Relaxed structures from a DFT study of an O vacancy near the interface of Al2O3 on cation-terminated In0.5Ga0.5As(001)

They can include metastable forms and reference structures, such as a clean host or a free molecule. Learned potentials proposed many of the starting structures, and made any amorphous part.

A reaction's end (Al58As48Ga28H4In28O97, charge +2), relaxed in r2SCAN:
263
Lattice="11.849 0 0 0 11.7451 0 0.4268 0.5867 31.418" pbc="T T T"
In 6.494 5.579 0.041
O 7.971 10.527 0.016
In 0.468 0.118 0.059
Ga 9.104 3.1 0.206
Ga 2.606 3.371 0.218
In 11.517 6.451 0.228
In 6.212 11.692 0.405
Ga 2.953 9.133 0.812
Ga 9.047 9.213 0.823
As 4.378 4.707 1.52
As 7.651 1.728 1.666
As 10.276 4.685 1.701
As 7.553 7.449 1.715
As 1.696 1.684 1.791
As 1.589 7.431 1.778
As 10.578 10.744 1.87
As 4.469 10.584 1.961
In 5.939 3.222 3.084
Ga 9.047 0.308 3.244
In 0.069 3.187 3.167
Ga 3.127 6.075 3.202
Ga 8.895 6.069 3.253
In 6.032 8.931 3.293
In 0.121 9.076 3.297
Ga 3.039 0.335 3.351
As 1.715 4.625 4.642
As 7.658 10.507 4.638
As 4.474 1.767 4.714
As 10.324 1.799 4.723
As 7.536 4.607 4.682
As 4.362 7.572 4.737
As 10.325 7.556 4.669
As 1.719 10.533 4.757
In 6.058 0.225 6.147
In 0.115 6.112 6.135
Ga 8.99 9.051 6.149
In 11.923 0.279 6.17
Ga 3.06 3.2 6.169
Ga 8.94 3.209 6.19
In 6 6.11 6.185
Ga 3.052 9.075 6.227
As 1.69 1.74 7.635
As 10.34 4.668 7.623
As 1.673 7.595 7.646
As 7.607 7.609 7.625
As 4.439 10.543 7.648
As 10.333 10.529 7.623
As 7.609 1.717 7.651
As 4.403 4.655 7.654
Ga 8.982 0.25 9.11
Ga 3.055 0.269 9.102
In 6.012 3.195 9.126
In 11.928 3.196 9.117
Ga 3.045 6.131 9.106
Ga 8.986 6.147 9.088
In 6.014 9.065 9.13
In 11.915 9.067 9.115
As 4.407 1.735 10.588
As 10.344 1.713 10.593
As 1.66 4.702 10.576
As 7.623 4.693 10.569
As 4.418 7.57 10.586
As 10.339 7.583 10.595
As 7.617 10.535 10.588
As 1.664 10.555 10.561
In 6.051 0.3 12.049
Ga 3.027 3.231 12.01
Ga 8.991 3.229 12.029
Ga 3.009 9.047 11.986
Ga 8.961 9.042 12.045
In 11.937 0.254 12.093
In 6.047 6.143 12.091
In 11.941 6.147 12.109
As 4.396 10.509 13.388
As 1.653 1.826 13.507
As 7.63 1.814 13.517
As 4.404 4.663 13.507
As 10.31 10.488 13.523
As 10.356 4.649 13.573
As 7.649 7.595 13.6
As 1.666 7.66 13.576
Ga 3.066 0.277 14.77
Ga 8.992 0.297 14.916
In 5.982 9.137 14.926
In 5.966 3.206 15.019
Ga 3.056 6.141 14.954
In 11.932 3.23 15.126
Ga 9.014 6.079 15.084
In 11.805 9.008 15.094
As 1.606 10.717 16.25
As 7.471 10.754 16.347
As 4.487 1.494 16.355
As 4.496 7.571 16.429
As 10.358 1.603 16.527
As 7.624 4.572 16.548
As 1.761 4.743 16.517
As 10.372 7.455 16.721
Ga 2.894 9.065 17.446
Ga 3.08 2.961 17.634
Ga 8.754 9.118 17.572
In 6.426 6.473 17.849
In 0.433 0.535 18.036
Ga 8.86 2.874 17.992
O 1.525 8.021 18.224
In 6.083 0.405 18.257
In 0.469 6.221 18.331
O 7.402 8.164 18.501
O 1.629 2.184 18.61
O 7.804 1.564 18.941
O 4.338 3.394 18.98
H 9.624 3.724 19.048
O 2.832 10.05 19.135
O 8.762 10.173 19.209
O 3.37 6.091 19.626
Al 1.385 9.02 19.644
O 4.383 0.743 19.661
O 5.744 10.257 19.748
Al 4.587 4.912 19.814
O 0.703 4.716 19.854
O 6.078 5.888 19.86
Al 7.231 9.306 19.853
O 11.536 9.372 19.916
O 11.676 11.803 19.986
Al 1.168 3.046 20.071
Al 10.23 10.658 20.154
Al 4.073 10.817 20.168
Al 4.35 2.321 20.578
O 11.726 7.002 20.599
Al 8.024 1.541 20.724
O 11.479 2.571 20.803
O 6.283 2.292 21.006
O 2.293 8.358 21.021
O 9.604 0.555 21.127
O 2.607 3.018 21.101
Al 3.16 6.871 21.124
O 7.235 8.253 21.348
O 4.756 4.103 21.415
Al 0.445 5.582 21.356
Al 11.031 8.399 21.426
O 8.584 3.129 21.508
Al 6.276 6.701 21.482
O 9.643 9.612 21.52
Al 11.452 0.914 21.62
O 3.235 10.676 21.835
Al 10.321 3.339 21.913
Al 6.771 3.82 21.879
O 7.349 12.027 21.911
O 2.122 5.735 22.09
O 4.617 6.973 22.14
O 4.284 1.309 22.212
O 1.26 0.979 22.375
Al 3.116 4.181 22.431
O 10.902 4.966 22.395
O 7.095 5.461 22.384
Al 2.201 9.311 22.507
Al 5.97 1.174 22.554
Al 8.523 8.615 22.603
O 0.386 9.108 22.58
O 9.916 7.491 22.665
Al 8.991 11.601 22.741
Al 2.871 12.156 22.816
O 10.847 11.523 23.141
O 11.054 2.354 23.214
O 6.416 2.912 23.507
O 1.683 3.78 23.615
O 8.424 10.163 23.615
H 8.456 4.319 23.666
Al 10.306 6.137 23.666
O 2.972 8.265 23.738
Al 1.072 2.108 23.782
H 8.985 3.803 23.817
O 4.249 4.847 23.75
Al 11.809 10.264 23.838
O 8.837 1.296 23.873
Al 3.913 6.691 24.009
O 1.784 10.496 24.076
O 7.753 7.852 24.174
O 6.171 0.58 24.335
O 2.79 1.338 24.361
O 11.908 6.475 24.392
Al 7.382 1.827 24.603
Al 5.448 4.01 24.685
Al 1.296 5.16 24.687
Al 10.359 1.638 24.814
O 5.214 7.29 25.032
Al 7.85 9.394 25.03
Al 6.863 6.649 25.089
Al 2.553 9.28 25.12
O 12.117 1.488 25.231
O 9.311 5.92 25.212
O 11.029 9.377 25.203
O 6.911 4.888 25.258
O 2.675 6.054 25.271
O 6.206 9.767 25.477
Al 11.821 7.8 25.636
O 10.264 3.352 25.698
Al 8.614 4.181 25.828
Al 5.963 11.442 25.837
Al 3.607 1.514 25.897
O 4.749 2.926 25.892
O 7.852 2.554 26.088
O 9.725 12.148 26.142
O 1.445 8.458 26.198
O 1.058 4.396 26.262
O 3.697 9.296 26.397
Al 5.297 8.537 26.488
O 8.709 9.49 26.555
O 4.521 11.936 26.598
Al 10.338 10.436 26.688
Al 0.711 1.035 26.845
O 11.24 6.754 26.938
O 6.864 7.243 26.872
Al 11.487 3.638 27.011
Al 2.764 5.213 26.974
O 4.61 5.358 26.954
Al 9.534 6.379 26.987
O 12.091 11.141 27.023
O 2.344 1.525 27.144
O 6.931 12.089 27.172
Al 8.5 1.194 27.324
O 8.922 4.828 27.472
Al 4.903 3.7 27.63
Al 2.632 8.249 27.581
O 11.48 2.054 27.82
Al 7.824 8.633 27.922
Al 5.762 6.188 28.024
O 2.014 6.561 27.96
O 4.366 7.652 28.031
O 3.116 3.819 28.087
O 6.154 9.361 28.069
O 10.848 9.44 28.213
O 9.042 7.357 28.31
O 6.405 4.508 28.396
Al 12.201 6.222 28.363
Al 5.401 12.253 28.365
O 4.933 2.192 28.501
O 8.815 2.462 28.636
O 11.776 4.521 28.585
Al 12.203 10.447 28.643
O 1.957 9.574 28.715
O 9.296 11.877 28.672
Al 3.068 2.06 28.762
Al 8.071 4.051 28.845
O 3.73 11.979 29.146
Al 10.474 1.429 29.211
Al 5.275 8.488 29.334
Al 10.081 8.376 29.434
O 8.424 9.346 29.435
O 6.183 6.998 29.639
O 11.491 7.125 29.625
Al 3.068 10.527 29.74
Al 8.137 11.032 29.7
O 6.522 11.814 29.738
O 11.742 11.814 29.701
O 1.687 2.201 29.886
Al 0.58 3.58 29.998
O 4.248 9.359 30.422
O 10.862 2.709 30.538
O 8.31 4.658 30.51
H 4.027 3.38 30.578
O 1.426 4.743 31.013
O 10.499 8.732 31.139
O 2.201 10.795 31.231

A reaction's end (Al58As48Ga28H4In28O97, charge +2), relaxed in HSE06:
263
Lattice="11.849 0 0 0 11.7451 0 0.4268 0.5867 31.418" pbc="T T T"
O 7.952 10.551 0.029
In 0.46 0.113 0.057
In 6.46 5.586 0.053
Ga 9.086 3.113 0.205
Ga 2.603 3.351 0.222
In 11.474 6.508 0.259
In 6.199 11.704 0.424
Ga 2.934 9.139 0.789
Ga 9.011 9.23 0.84
As 4.375 4.692 1.534
As 7.641 1.735 1.681
As 10.272 4.694 1.702
As 7.53 7.446 1.726
As 1.678 1.673 1.797
As 1.574 7.446 1.788
As 10.57 10.746 1.877
As 4.457 10.578 1.96
In 5.936 3.222 3.099
In 0.061 3.189 3.164
Ga 3.117 6.073 3.201
Ga 9.039 0.315 3.251
Ga 8.889 6.07 3.259
In 6.015 8.931 3.298
In 0.113 9.085 3.308
Ga 3.03 0.329 3.354
As 1.702 4.623 4.642
As 7.645 10.506 4.639
As 4.47 1.762 4.716
As 10.325 1.802 4.727
As 7.529 4.608 4.69
As 4.357 7.568 4.74
As 10.323 7.558 4.673
As 1.71 10.534 4.768
In 6.053 0.225 6.147
In 0.11 6.111 6.134
Ga 8.983 9.052 6.15
In 11.918 0.283 6.173
Ga 3.054 3.198 6.169
Ga 8.938 3.21 6.195
In 5.995 6.111 6.187
Ga 3.046 9.07 6.231
As 1.684 1.738 7.638
As 10.344 4.668 7.625
As 1.665 7.589 7.648
As 7.599 7.607 7.627
As 4.441 10.54 7.648
As 10.334 10.528 7.623
As 7.602 1.713 7.651
As 4.404 4.652 7.653
Ga 8.981 0.247 9.109
Ga 3.055 0.264 9.1
In 6.01 3.193 9.121
In 11.927 3.196 9.116
Ga 3.044 6.126 9.106
Ga 8.985 6.144 9.088
In 6.013 9.064 9.128
In 11.914 9.066 9.11
As 4.413 1.729 10.583
As 10.349 1.709 10.59
As 1.658 4.695 10.577
As 7.621 4.686 10.566
As 4.424 7.567 10.584
As 10.344 7.582 10.592
As 1.662 10.547 10.56
As 7.614 10.532 10.588
In 6.052 0.298 12.045
Ga 3.03 3.22 12.006
Ga 8.993 3.222 12.025
Ga 3.013 9.041 11.985
Ga 8.965 9.04 12.043
In 11.939 0.249 12.086
In 6.051 6.141 12.081
In 11.944 6.146 12.1
As 4.404 10.509 13.386
As 1.655 1.811 13.504
As 7.631 1.804 13.517
As 4.419 4.653 13.493
As 10.317 10.489 13.521
As 10.365 4.644 13.561
As 7.649 7.59 13.594
As 1.667 7.651 13.572
Ga 3.069 12.011 14.778
Ga 8.999 0.294 14.922
Ga 3.066 6.122 14.938
In 5.994 9.142 14.914
In 5.974 3.204 15.009
In 11.937 3.221 15.107
Ga 9.02 6.071 15.07
In 11.817 9.012 15.08
As 1.603 10.712 16.262
As 4.503 1.495 16.353
As 4.502 7.572 16.399
As 7.479 10.743 16.355
As 10.371 1.611 16.525
As 7.63 4.567 16.539
As 1.775 4.713 16.498
As 10.39 7.447 16.695
Ga 2.896 9.047 17.442
Ga 8.778 9.104 17.567
Ga 3.083 2.938 17.654
In 6.429 6.484 17.808
In 0.426 0.533 18.041
Ga 8.859 2.862 18.002
O 1.542 7.983 18.21
In 6.085 0.401 18.25
In 0.477 6.194 18.279
O 7.41 8.16 18.488
O 1.65 2.149 18.636
O 7.806 1.543 18.949
O 4.356 3.359 18.997
H 9.602 3.727 19.064
O 2.854 9.991 19.137
O 8.804 10.147 19.211
O 3.441 6.077 19.631
O 4.376 0.705 19.651
Al 1.404 8.949 19.65
O 0.785 4.691 19.788
Al 4.628 4.876 19.813
O 6.11 5.879 19.825
Al 7.262 9.315 19.83
O 5.765 10.248 19.756
O 11.582 9.36 19.949
O 11.67 11.798 19.974
Al 1.184 3.021 20.091
Al 10.267 10.619 20.179
Al 4.078 10.783 20.165
O 11.797 6.987 20.525
Al 4.356 2.267 20.582
Al 8.048 1.492 20.731
O 11.481 2.569 20.816
O 6.278 2.19 20.999
O 2.331 8.321 21.025
O 9.611 0.524 21.13
O 2.654 3.02 21.11
Al 3.211 6.847 21.127
Al 0.529 5.567 21.28
O 7.268 8.248 21.316
O 4.852 4.079 21.417
Al 6.262 6.771 21.376
Al 11.052 8.32 21.422
O 8.565 3.109 21.516
O 9.681 9.534 21.512
Al 11.461 0.912 21.614
Al 6.739 3.696 21.849
O 3.233 10.647 21.828
O 7.381 11.994 21.943
Al 10.326 3.367 21.963
O 2.178 5.71 22.066
O 4.676 6.966 22.122
O 4.297 1.257 22.225
O 7.112 5.43 22.239
O 11.074 4.945 22.293
O 1.278 0.985 22.364
Al 3.136 4.171 22.451
Al 2.212 9.272 22.504
Al 5.981 1.103 22.573
O 9.885 7.37 22.625
Al 8.563 8.589 22.6
O 0.397 9.004 22.605
H 7.989 5.441 22.674
Al 9.031 11.605 22.765
Al 2.865 12.119 22.823
O 10.889 11.48 23.083
O 11.075 2.348 23.225
O 6.427 2.915 23.5
H 9.076 4.692 23.528
O 1.729 3.761 23.637
Al 10.219 5.949 23.627
O 8.482 10.146 23.612
O 4.291 4.852 23.735
O 3.017 8.236 23.725
Al 1.081 2.098 23.78
Al 11.804 10.207 23.814
O 8.878 1.304 23.873
O 1.783 10.451 24.041
Al 3.958 6.678 24.056
O 7.703 7.872 24.115
O 6.217 0.593 24.356
O 2.788 1.294 24.372
O 11.803 6.369 24.439
Al 7.425 1.855 24.587
Al 5.455 4.008 24.703
Al 1.278 5.142 24.689
Al 10.36 1.727 24.842
Al 7.847 9.394 25.011
O 5.279 7.263 25.065
Al 2.534 9.233 25.095
O 12.113 1.533 25.245
O 6.921 4.889 25.209
Al 6.991 6.66 25.184
O 11.02 9.367 25.2
O 2.674 6.034 25.253
O 9.134 6.117 25.38
O 6.214 9.783 25.486
Al 11.761 7.75 25.627
O 10.287 3.456 25.684
Al 8.63 4.265 25.811
Al 3.602 1.505 25.907
O 4.738 2.928 25.894
Al 5.987 11.459 25.858
O 7.902 2.595 26.062
O 1.417 8.41 26.156
O 9.726 12.186 26.152
O 1.076 4.404 26.283
O 3.679 9.271 26.367
Al 5.297 8.536 26.484
O 8.701 9.493 26.547
O 4.535 11.942 26.607
Al 10.333 10.451 26.674
Al 0.694 1.066 26.853
O 6.865 7.263 26.932
Al 11.484 3.693 27.032
Al 2.745 5.21 26.977
O 4.595 5.362 26.96
O 11.217 6.761 26.992
O 12.075 11.168 27.01
Al 9.508 6.406 27.1
O 2.339 1.523 27.151
O 6.936 12.128 27.189
Al 8.507 1.228 27.33
O 8.934 4.82 27.518
Al 4.886 3.711 27.637
Al 2.614 8.252 27.555
O 11.463 2.096 27.817
Al 7.816 8.671 27.942
Al 5.733 6.203 28.041
O 2.013 6.571 27.961
O 4.355 7.665 28.022
O 3.109 3.826 28.095
O 6.138 9.381 28.08
O 10.836 9.47 28.215
Al 5.401 0.529 28.377
O 6.386 4.525 28.399
Al 12.205 6.253 28.398
O 9.012 7.386 28.404
O 4.921 2.206 28.505
O 11.789 4.55 28.612
Al 12.194 10.475 28.625
O 8.791 2.473 28.656
O 1.948 9.597 28.679
O 9.297 11.911 28.683
Al 3.061 2.068 28.765
Al 8.046 4.058 28.859
O 3.732 11.989 29.147
Al 10.469 1.459 29.211
Al 5.252 8.497 29.329
O 8.42 9.407 29.435
Al 10.076 8.424 29.454
O 6.132 7.003 29.666
O 11.511 7.18 29.651
Al 3.054 10.537 29.717
Al 8.131 11.084 29.71
O 11.745 11.84 29.689
O 6.517 11.859 29.758
O 1.68 2.204 29.887
Al 0.583 3.587 30.011
O 4.221 9.366 30.41
O 10.85 2.73 30.539
O 8.269 4.66 30.531
H 4.038 3.35 30.594
O 1.435 4.725 31.035
O 10.468 8.75 31.163
O 2.186 10.798 31.207

A reaction's end (Al58As48Ga28H4In28O97, charge +2), relaxed in HSE06:
263
Lattice="11.849 0 0 0 11.7451 0 0.4268 0.5867 31.418" pbc="T T T"
In 6.467 5.578 0.045
O 7.944 10.505 0.019
In 0.469 0.107 0.06
Ga 9.093 3.105 0.197
Ga 2.596 3.353 0.206
In 11.484 6.473 0.229
In 6.207 11.681 0.414
Ga 2.947 9.126 0.792
Ga 9.023 9.197 0.822
As 4.376 4.684 1.523
As 7.644 1.721 1.665
As 10.277 4.682 1.698
As 7.536 7.431 1.724
As 1.684 1.675 1.789
As 1.574 7.431 1.771
As 10.57 10.727 1.862
As 4.466 10.569 1.961
In 5.939 3.21 3.088
Ga 9.043 0.3 3.239
In 0.063 3.18 3.164
Ga 3.118 6.066 3.193
Ga 3.033 0.324 3.348
Ga 8.894 6.058 3.257
In 6.023 8.921 3.297
In 0.115 9.07 3.297
As 1.703 4.619 4.638
As 7.648 10.5 4.636
As 4.471 1.757 4.712
As 10.324 1.79 4.72
As 7.529 4.596 4.684
As 10.325 7.55 4.67
As 4.357 7.56 4.735
As 1.708 10.526 4.757
In 6.052 0.218 6.145
In 0.11 6.104 6.134
Ga 8.984 9.045 6.148
In 11.919 0.273 6.169
Ga 3.054 3.193 6.167
Ga 8.937 3.199 6.191
In 5.995 6.101 6.183
Ga 3.046 9.066 6.226
As 1.681 1.733 7.635
As 10.34 4.661 7.623
As 1.663 7.587 7.647
As 7.597 7.601 7.623
As 4.438 10.535 7.645
As 10.332 10.524 7.623
As 7.599 1.708 7.651
As 4.402 4.647 7.653
Ga 8.978 0.243 9.111
Ga 3.051 0.262 9.1
In 6.007 3.188 9.124
In 11.924 3.191 9.117
Ga 3.041 6.124 9.107
Ga 8.981 6.14 9.087
In 6.009 9.058 9.128
In 11.912 9.062 9.113
As 4.407 1.728 10.586
As 10.344 1.707 10.592
As 1.653 4.694 10.578
As 7.613 4.686 10.568
As 4.419 7.566 10.587
As 10.338 7.579 10.593
As 1.657 10.548 10.562
As 7.608 10.528 10.588
In 6.044 0.294 12.048
Ga 3.024 3.222 12.011
Ga 8.986 3.222 12.028
Ga 3.006 9.042 11.988
Ga 8.957 9.037 12.046
In 11.934 0.25 12.091
In 6.044 6.139 12.09
In 11.939 6.145 12.104
As 4.395 10.507 13.393
As 1.647 1.817 13.511
As 7.62 1.806 13.517
As 4.406 4.657 13.504
As 10.31 10.487 13.522
As 10.354 4.648 13.566
As 7.642 7.59 13.601
As 1.658 7.655 13.577
Ga 3.063 12.015 14.783
Ga 8.985 0.291 14.919
In 5.981 9.137 14.925
In 5.964 3.204 15.016
Ga 3.055 6.134 14.951
In 11.926 3.23 15.114
Ga 9.014 6.075 15.084
In 11.805 9.011 15.09
As 1.595 10.714 16.266
As 4.493 1.495 16.361
As 4.497 7.569 16.422
As 7.466 10.744 16.355
As 10.353 1.615 16.518
As 7.615 4.572 16.546
As 1.756 4.731 16.513
As 10.383 7.45 16.713
Ga 2.892 9.055 17.453
Ga 3.075 2.953 17.646
Ga 8.756 9.102 17.575
In 6.417 6.47 17.85
In 0.412 0.549 18.029
Ga 8.845 2.871 17.998
O 1.527 8.009 18.234
In 6.086 0.402 18.259
In 0.478 6.211 18.321
O 7.399 8.153 18.499
O 1.618 2.182 18.616
O 7.794 1.559 18.952
O 4.33 3.388 18.991
H 9.609 3.724 19.057
O 2.852 10.028 19.14
O 8.773 10.15 19.208
O 3.364 6.078 19.639
O 4.397 0.736 19.665
Al 1.399 9.006 19.654
Al 4.579 4.902 19.827
Al 7.237 9.294 19.85
O 5.758 10.258 19.752
O 0.69 4.711 19.851
O 6.064 5.883 19.851
O 11.561 9.377 19.938
O 11.653 11.808 19.967
Al 1.166 3.045 20.077
Al 10.234 10.642 20.16
Al 4.085 10.811 20.17
Al 4.351 2.315 20.586
O 11.732 6.999 20.6
Al 8.024 1.538 20.735
O 11.482 2.565 20.817
O 6.285 2.294 21.015
O 2.306 8.35 21.029
O 9.599 0.545 21.132
O 2.604 3.013 21.106
Al 3.159 6.858 21.134
O 7.237 8.24 21.343
O 4.75 4.093 21.422
Al 0.442 5.578 21.353
Al 11.045 8.392 21.433
O 8.59 3.122 21.516
Al 6.274 6.69 21.472
O 9.65 9.584 21.509
Al 11.451 0.902 21.614
O 3.238 10.676 21.832
Al 10.325 3.331 21.925
Al 6.781 3.812 21.883
O 7.354 12.045 21.935
O 2.116 5.725 22.094
O 4.62 6.961 22.14
O 4.288 1.301 22.217
O 1.259 0.974 22.377
Al 3.115 4.177 22.433
O 10.905 4.961 22.398
O 7.098 5.452 22.364
Al 2.212 9.309 22.507
Al 5.972 1.185 22.568
Al 8.53 8.604 22.595
O 0.399 9.094 22.589
O 9.924 7.484 22.671
Al 8.997 11.61 22.75
Al 2.87 12.152 22.817
O 10.858 11.51 23.119
O 11.056 2.356 23.229
O 6.422 2.914 23.512
O 1.691 3.774 23.622
O 8.432 10.156 23.6
H 8.455 4.314 23.679
Al 10.316 6.133 23.67
O 2.987 8.264 23.732
Al 1.071 2.105 23.78
H 8.986 3.796 23.825
O 4.252 4.847 23.752
Al 11.821 10.261 23.829
O 8.853 1.293 23.892
Al 3.922 6.688 24.008
O 1.797 10.491 24.066
O 7.757 7.854 24.174
O 6.181 0.591 24.348
O 2.79 1.331 24.363
O 11.914 6.472 24.396
Al 7.394 1.833 24.605
Al 5.454 4.016 24.686
Al 1.306 5.162 24.683
Al 10.362 1.663 24.838
O 5.22 7.298 25.031
Al 7.853 9.399 25.019
Al 6.864 6.659 25.095
Al 2.565 9.276 25.109
O 12.119 1.502 25.238
O 9.32 5.922 25.213
O 11.047 9.386 25.203
O 6.916 4.899 25.252
O 2.682 6.056 25.266
O 6.217 9.779 25.481
Al 11.832 7.804 25.63
O 10.269 3.369 25.713
Al 8.618 4.194 25.835
Al 5.974 11.453 25.849
Al 3.612 1.521 25.897
O 4.749 2.936 25.89
O 7.862 2.565 26.085
O 1.456 8.461 26.187
O 9.734 12.164 26.162
O 1.064 4.412 26.263
O 3.704 9.302 26.388
Al 5.303 8.544 26.486
O 8.718 9.505 26.539
O 4.533 11.952 26.604
Al 10.35 10.447 26.68
Al 0.716 1.05 26.848
O 11.244 6.769 26.936
O 6.864 7.253 26.87
Al 11.499 3.653 27.015
Al 2.765 5.225 26.972
O 4.61 5.369 26.953
Al 9.541 6.389 26.982
O 12.096 11.157 27.019
O 2.35 1.532 27.142
O 6.937 12.106 27.183
Al 8.506 1.211 27.334
O 8.913 4.851 27.474
Al 4.899 3.712 27.626
Al 2.638 8.263 27.572
O 11.492 2.072 27.824
Al 7.831 8.653 27.906
Al 5.762 6.199 28.021
O 2.018 6.576 27.955
O 4.368 7.663 28.021
O 3.118 3.832 28.081
O 6.159 9.364 28.066
O 10.853 9.464 28.211
O 9.048 7.379 28.294
Al 5.404 0.53 28.37
O 6.4 4.521 28.391
Al 12.207 6.237 28.361
O 4.93 2.21 28.502
O 8.82 2.487 28.628
O 11.783 4.536 28.584
Al 12.209 10.467 28.636
O 1.963 9.594 28.7
O 9.291 11.908 28.696
Al 3.07 2.074 28.759
Al 8.065 4.067 28.842
O 3.739 11.993 29.143
Al 10.481 1.448 29.209
Al 5.276 8.492 29.324
Al 10.083 8.392 29.419
O 8.43 9.367 29.414
O 6.169 7 29.644
O 11.5 7.146 29.621
Al 3.075 10.54 29.726
Al 8.13 11.046 29.7
O 6.521 11.837 29.747
O 11.749 11.829 29.697
O 1.689 2.206 29.881
Al 0.581 3.582 29.993
O 4.246 9.363 30.407
O 10.856 2.724 30.531
O 8.289 4.663 30.514
H 4.034 3.362 30.576
O 1.427 4.73 31.014
O 10.47 8.716 31.136
O 2.207 10.8 31.214
